Relaxed structures: F-43m CdS(100) on P4/nmm BiOF(001)

4 cells of CdS(100) on 5 of BiOF(001), with [01-1] along [120]; the film is strained by +0.6% and +0.6% in the plane and −0.9% along its normal. The learned potential PET-MAD placed the film on the substrate, for up to three pairs of terminations. DFT then relaxed up to 6 Å on each side of the interface, with the rest of the substrate held and the rest of the film rigid, and the same atoms of each slab alone.

The interface (30 Bi, 32 Cd, 30 F, 30 O and 32 S atoms), relaxed in r2SCAN+rVV10:
154
Lattice="3.7289 7.4578 0 -7.4578 3.7289 0 0 0 53.76" pbc="T T F"
F -5.457 3.902 7.019
F -1.728 3.902 7.019
F -5.457 7.631 7.019
F -1.728 7.631 7.019
F 2.001 7.631 7.019
Bi -0.102 1.746 7.843
Bi -3.831 5.475 7.843
Bi -0.102 5.475 7.843
Bi -3.831 9.204 7.843
Bi -0.102 9.204 7.843
O -1.885 1.847 9.151
O -3.744 3.707 9.15
O -0.016 3.707 9.15
O -5.613 5.576 9.151
O -1.885 5.576 9.151
O 1.844 5.576 9.151
O -3.744 7.436 9.15
O -0.016 7.436 9.15
O 3.713 7.435 9.15
O -1.885 9.305 9.151
Bi -5.639 3.669 10.439
Bi -1.91 3.669 10.439
Bi 1.819 3.669 10.439
Bi -1.91 7.398 10.439
Bi 1.819 7.398 10.439
F -3.68 1.938 11.312
F 0.049 1.938 11.312
F -3.68 5.666 11.312
F 0.049 5.666 11.312
F -3.68 9.395 11.312
F -5.593 3.729 13.192
F -1.864 3.729 13.192
F 1.864 3.729 13.192
F -1.864 7.458 13.192
F 1.864 7.458 13.192
Bi -3.729 1.864 14.042
Bi 0 1.864 14.042
Bi -3.729 5.593 14.042
Bi 0 5.593 14.042
Bi -3.729 9.322 14.042
O 0 0 15.34
O -1.864 1.864 15.34
O -3.729 3.729 15.34
O 0 3.729 15.34
O -5.593 5.593 15.34
O -1.864 5.593 15.34
O 1.864 5.593 15.34
O -3.729 7.458 15.34
O 0 7.458 15.34
O -1.864 9.322 15.34
Bi -5.593 3.729 16.637
Bi -1.864 3.729 16.637
Bi 1.864 3.729 16.637
Bi -1.864 7.458 16.637
Bi 1.864 7.458 16.637
F -3.729 1.864 17.487
F 0 1.864 17.487
F -3.729 5.593 17.487
F 0 5.593 17.487
F -3.729 9.322 17.487
F -5.417 3.661 19.344
F -1.896 3.725 19.38
F 1.912 3.879 19.366
F 1.733 7.348 19.382
F -1.81 7.444 19.406
Bi -3.762 1.905 20.229
Bi -0.028 1.925 20.214
Bi -3.777 9.265 20.22
Bi -3.683 5.566 20.253
Bi -0.007 5.682 20.273
O -0.039 0.026 21.408
O -5.583 5.614 21.411
O -1.874 1.863 21.519
O -3.71 3.728 21.523
O 0.003 3.749 21.483
O -1.882 9.331 21.506
O -1.858 5.619 21.647
O 1.86 5.603 21.57
O -3.716 7.455 21.559
O -0.008 7.481 21.663
Bi -5.657 3.743 22.82
Bi 1.783 3.666 22.802
Bi 1.982 7.483 22.781
Bi -1.872 3.746 22.858
Bi -1.892 7.58 22.868
F 0.06 1.924 23.422
F -3.632 9.613 23.515
F 0.183 5.197 23.742
F -4.149 2.079 23.793
F -3.682 5.116 23.862
Cd -4.083 3.602 25.788
Cd 1.043 5.49 25.944
S -6.286 4.438 26.126
S -4.342 8.091 26.122
S -1.959 2.651 26.256
S -0.913 6.766 26.309
Cd -5.375 6.298 27.62
Cd -3.365 9.974 27.589
Cd -1.536 4.7 27.748
Cd 0.484 8.405 27.716
S 0.34 3.655 29.128
S -3.462 5.523 29.136
S 2.295 7.306 29.107
S -1.478 9.226 29.128
Cd -0.574 1.766 30.572
Cd -4.303 3.631 30.572
Cd 1.29 5.495 30.572
Cd -2.439 7.36 30.572
S -2.439 2.698 32.024
S -6.168 4.563 32.024
S -0.574 6.427 32.024
S -4.303 8.292 32.024
Cd -1.506 4.563 33.476
Cd -5.235 6.427 33.476
Cd 0.358 8.292 33.476
Cd -3.371 10.156 33.476
S 0.358 3.631 34.929
S -3.371 5.495 34.929
S 2.222 7.36 34.929
S -1.506 9.224 34.929
Cd -0.574 1.766 36.381
Cd -4.303 3.631 36.381
Cd 1.29 5.495 36.381
Cd -2.439 7.36 36.381
S -2.439 2.698 37.833
S -6.168 4.563 37.833
S -0.574 6.427 37.833
S -4.303 8.292 37.833
Cd -1.506 4.563 39.286
Cd -5.235 6.427 39.286
Cd 0.358 8.292 39.286
Cd -3.371 10.156 39.286
S 0.358 3.631 40.738
S -3.371 5.495 40.738
S 2.222 7.36 40.738
S -1.506 9.224 40.738
Cd -0.574 1.766 42.19
Cd -4.303 3.631 42.19
Cd 1.29 5.495 42.19
Cd -2.439 7.36 42.19
S -2.426 2.696 43.626
S -6.177 4.572 43.626
S -0.584 6.437 43.626
S -4.29 8.289 43.626
Cd -1.51 4.568 45.098
Cd -5.234 6.431 45.1
Cd 0.36 8.295 45.1
Cd -3.375 10.162 45.098
S 0.468 3.859 46.57
S -3.477 5.289 46.577
S 2.117 7.154 46.577
S -1.397 9.452 46.57
Cd -0.569 1.777 46.764
Cd -2.433 7.37 46.764

The strained slab of F-43m CdS(100) alone (32 Cd and 32 S atoms), relaxed in r2SCAN+rVV10:
64
Lattice="3.7289 7.4578 0 -7.4578 3.7289 0 0 0 34.56" pbc="T T F"
Cd -4.302 3.631 6.895
Cd 1.292 5.495 6.897
S -2.219 2.593 7.084
S -6.379 4.676 7.09
S -0.785 6.538 7.089
S -4.081 8.187 7.085
Cd -1.504 4.564 8.563
Cd -5.23 6.431 8.565
Cd 0.362 8.296 8.565
Cd -3.367 10.159 8.563
S 0.369 3.648 10.036
S -3.371 5.491 10.037
S 2.222 7.355 10.037
S -1.496 9.242 10.037
Cd -0.568 1.772 11.473
Cd -4.297 3.636 11.473
Cd 1.297 5.501 11.473
Cd -2.432 7.365 11.473
S -2.432 2.704 12.925
S -6.161 4.568 12.925
S -0.568 6.433 12.925
S -4.297 8.297 12.925
Cd -1.5 4.568 14.377
Cd -5.229 6.433 14.377
Cd 0.364 8.297 14.377
Cd -3.365 10.162 14.377
S 0.364 3.636 15.829
S -3.365 5.501 15.829
S 2.229 7.365 15.829
S -1.5 9.229 15.829
Cd -0.568 1.772 17.282
Cd -4.297 3.636 17.282
Cd 1.297 5.501 17.282
Cd -2.432 7.365 17.282
S -2.432 2.704 18.734
S -6.161 4.568 18.734
S -0.568 6.433 18.734
S -4.297 8.297 18.734
Cd -1.5 4.568 20.186
Cd -5.229 6.433 20.186
Cd 0.364 8.297 20.186
Cd -3.365 10.162 20.186
S 0.364 3.636 21.639
S -3.365 5.501 21.639
S 2.229 7.365 21.639
S -1.5 9.229 21.639
Cd -0.568 1.772 23.091
Cd -4.297 3.636 23.091
Cd 1.297 5.501 23.091
Cd -2.432 7.365 23.091
S -2.42 2.701 24.526
S -6.171 4.578 24.527
S -0.577 6.442 24.527
S -4.284 8.295 24.526
Cd -1.504 4.574 25.999
Cd -5.227 6.436 26.001
Cd 0.366 8.301 26.001
Cd -3.368 10.167 25.999
S 0.474 3.864 27.471
S -3.47 5.295 27.478
S 2.123 7.159 27.478
S -1.39 9.457 27.471
Cd -0.562 1.782 27.665
Cd -2.427 7.375 27.665

The interface (30 Bi, 32 Cd, 30 F, 30 O and 32 S atoms), relaxed in r2SCAN+rVV10:
154
Lattice="3.7289 7.4578 0 -7.4578 3.7289 0 0 0 56" pbc="T T F"
F -5.457 3.902 7.188
F -1.728 3.902 7.188
F -5.457 7.631 7.188
F -1.728 7.631 7.188
F 2.001 7.631 7.188
Bi -0.102 1.746 8.012
Bi -3.831 5.475 8.012
Bi -0.102 5.475 8.012
Bi -3.831 9.204 8.012
Bi -0.102 9.204 8.012
O -1.885 1.847 9.32
O -3.744 3.707 9.319
O -0.016 3.707 9.319
O -5.613 5.576 9.32
O -1.885 5.576 9.32
O 1.844 5.576 9.32
O -3.744 7.436 9.319
O -0.016 7.436 9.319
O 3.713 7.435 9.319
O -1.885 9.305 9.32
Bi -5.639 3.669 10.608
Bi -1.91 3.669 10.608
Bi 1.819 3.669 10.608
Bi -1.91 7.398 10.608
Bi 1.819 7.398 10.608
F -3.68 1.938 11.481
F 0.049 1.938 11.481
F -3.68 5.666 11.481
F 0.049 5.666 11.481
F -3.68 9.395 11.481
F -5.593 3.729 13.361
F -1.864 3.729 13.361
F 1.864 3.729 13.361
F -1.864 7.458 13.361
F 1.864 7.458 13.361
Bi -3.729 1.864 14.211
Bi 0 1.864 14.211
Bi -3.729 5.593 14.211
Bi 0 5.593 14.211
Bi -3.729 9.322 14.211
O 0 0 15.508
O -1.864 1.864 15.508
O -3.729 3.729 15.508
O 0 3.729 15.508
O -5.593 5.593 15.508
O -1.864 5.593 15.508
O 1.864 5.593 15.508
O -3.729 7.458 15.508
O 0 7.458 15.508
O -1.864 9.322 15.508
Bi -5.593 3.729 16.806
Bi -1.864 3.729 16.806
Bi 1.864 3.729 16.806
Bi -1.864 7.458 16.806
Bi 1.864 7.458 16.806
F -3.729 1.864 17.655
F 0 1.864 17.655
F -3.729 5.593 17.655
F 0 5.593 17.655
F -3.729 9.322 17.655
F -5.689 3.934 19.547
F -1.894 7.11 19.488
F -5.533 7.242 19.549
F 1.995 7.66 19.532
F -1.807 3.752 19.573
Bi -3.602 1.947 20.404
Bi 0.104 1.855 20.436
Bi -3.752 5.632 20.421
Bi -0.089 5.555 20.393
Bi -3.737 9.361 20.388
O -0.005 7.481 21.507
O 1.891 5.564 21.61
O -3.683 7.462 21.616
O -1.826 9.389 21.551
O 0.006 0.011 21.705
O -1.82 1.961 21.762
O -3.721 3.736 21.82
O 0.052 3.745 21.843
O -1.846 5.528 21.764
O -5.575 5.593 21.882
Bi 1.825 7.44 22.929
Bi -1.836 7.604 22.927
Bi -5.558 3.642 23.049
Bi -1.837 3.755 23.057
Bi 1.871 3.849 23.064
F -3.473 9.115 23.716
F -0.198 9.181 23.801
F 0.477 5.658 23.883
F 0.244 2.976 24.609
F -4.011 4.705 24.567
S 2.875 7.659 25.555
S -1.782 6.541 25.694
Cd 0.71 6.922 26.359
Cd -0.198 2.259 26.722
Cd -3.494 4.994 26.734
Cd -2.413 8.291 27.281
S -1.785 3.687 28.125
S -5.546 5.517 28.118
S -4.224 9.439 28.325
S -0.256 7.696 28.542
Cd -6.611 3.667 29.667
Cd -0.982 5.576 29.713
Cd -4.764 7.415 29.722
Cd -2.77 2.036 29.779
S -1.004 0.935 31.171
S -4.732 2.799 31.171
S 0.861 4.664 31.171
S -2.868 6.528 31.171
Cd -0.071 2.799 32.623
Cd -3.8 4.664 32.623
Cd 1.793 6.528 32.623
Cd -1.936 8.393 32.623
S -1.936 3.731 34.075
S -5.665 5.596 34.075
S -0.071 7.46 34.075
S -3.8 9.325 34.075
Cd -2.868 1.867 35.528
Cd -6.597 3.731 35.528
Cd -1.004 5.596 35.528
Cd -4.732 7.46 35.528
S -1.004 0.935 36.98
S -4.732 2.799 36.98
S 0.861 4.664 36.98
S -2.868 6.528 36.98
Cd -0.071 2.799 38.432
Cd -3.8 4.664 38.432
Cd 1.793 6.528 38.432
Cd -1.936 8.393 38.432
S -1.936 3.731 39.885
S -5.665 5.596 39.885
S -0.071 7.46 39.885
S -3.8 9.325 39.885
Cd -2.868 1.867 41.337
Cd -6.597 3.731 41.337
Cd -1.004 5.596 41.337
Cd -4.732 7.46 41.337
S -1.004 0.935 42.789
S -4.732 2.799 42.789
S 0.861 4.664 42.789
S -2.868 6.528 42.789
Cd -0.079 2.779 44.236
Cd -3.794 4.68 44.226
Cd 1.8 6.545 44.226
Cd -1.944 8.373 44.236
S -1.936 3.745 45.687
S -5.65 5.609 45.689
S -0.056 7.474 45.689
S -3.8 9.339 45.687
Cd -3.277 2.107 47.08
Cd -6.162 3.55 47.07
Cd -0.569 5.414 47.07
Cd -5.141 7.701 47.08
S -4.782 2.71 48.819
S 0.811 4.575 48.819

The strained slab of F-43m CdS(100) alone (32 Cd and 32 S atoms), relaxed in r2SCAN+rVV10:
64
Lattice="3.7289 7.4578 0 -7.4578 3.7289 0 0 0 38.4" pbc="T T F"
S -1.389 0.716 7.332
S -2.063 6.619 7.681
Cd 0.395 7.208 8.315
Cd -0.336 1.803 9.172
Cd -3.252 5.118 9.266
Cd -2.555 8.299 9.405
S -5.527 5.499 10.386
S -1.698 3.612 10.515
S -4.259 9.553 10.525
S -0.377 7.679 10.692
Cd -4.772 7.496 11.948
Cd -2.859 1.935 12.02
Cd -6.608 3.659 11.962
Cd -0.975 5.603 11.99
S -1.024 0.939 13.433
S -4.753 2.804 13.433
S 0.841 4.668 13.433
S -2.888 6.532 13.433
Cd -0.092 2.804 14.885
Cd -3.821 4.668 14.885
Cd 1.773 6.532 14.885
Cd -1.956 8.397 14.885
S -1.956 3.736 16.337
S -5.685 5.6 16.337
S -0.092 7.465 16.337
S -3.821 9.329 16.337
Cd -2.888 1.871 17.79
Cd -6.617 3.736 17.79
Cd -1.024 5.6 17.79
Cd -4.753 7.465 17.79
S -1.024 0.939 19.242
S -4.753 2.804 19.242
S 0.841 4.668 19.242
S -2.888 6.532 19.242
Cd -0.092 2.804 20.694
Cd -3.821 4.668 20.694
Cd 1.773 6.532 20.694
Cd -1.956 8.397 20.694
S -1.956 3.736 22.146
S -5.685 5.6 22.146
S -0.092 7.465 22.146
S -3.821 9.329 22.146
Cd -2.888 1.871 23.599
Cd -6.617 3.736 23.599
Cd -1.024 5.6 23.599
Cd -4.753 7.465 23.599
S -1.024 0.939 25.051
S -4.753 2.804 25.051
S 0.841 4.668 25.051
S -2.888 6.532 25.051
Cd -0.1 2.784 26.498
Cd -3.814 4.685 26.488
Cd 1.779 6.549 26.488
Cd -1.964 8.377 26.498
S -1.956 3.75 27.949
S -3.821 9.343 27.949
S -5.67 5.614 27.951
S -0.077 7.478 27.951
Cd -3.297 2.112 29.342
Cd -6.183 3.554 29.332
Cd -0.589 5.418 29.332
Cd -5.162 7.705 29.342
S -4.803 2.715 31.081
S 0.791 4.579 31.081
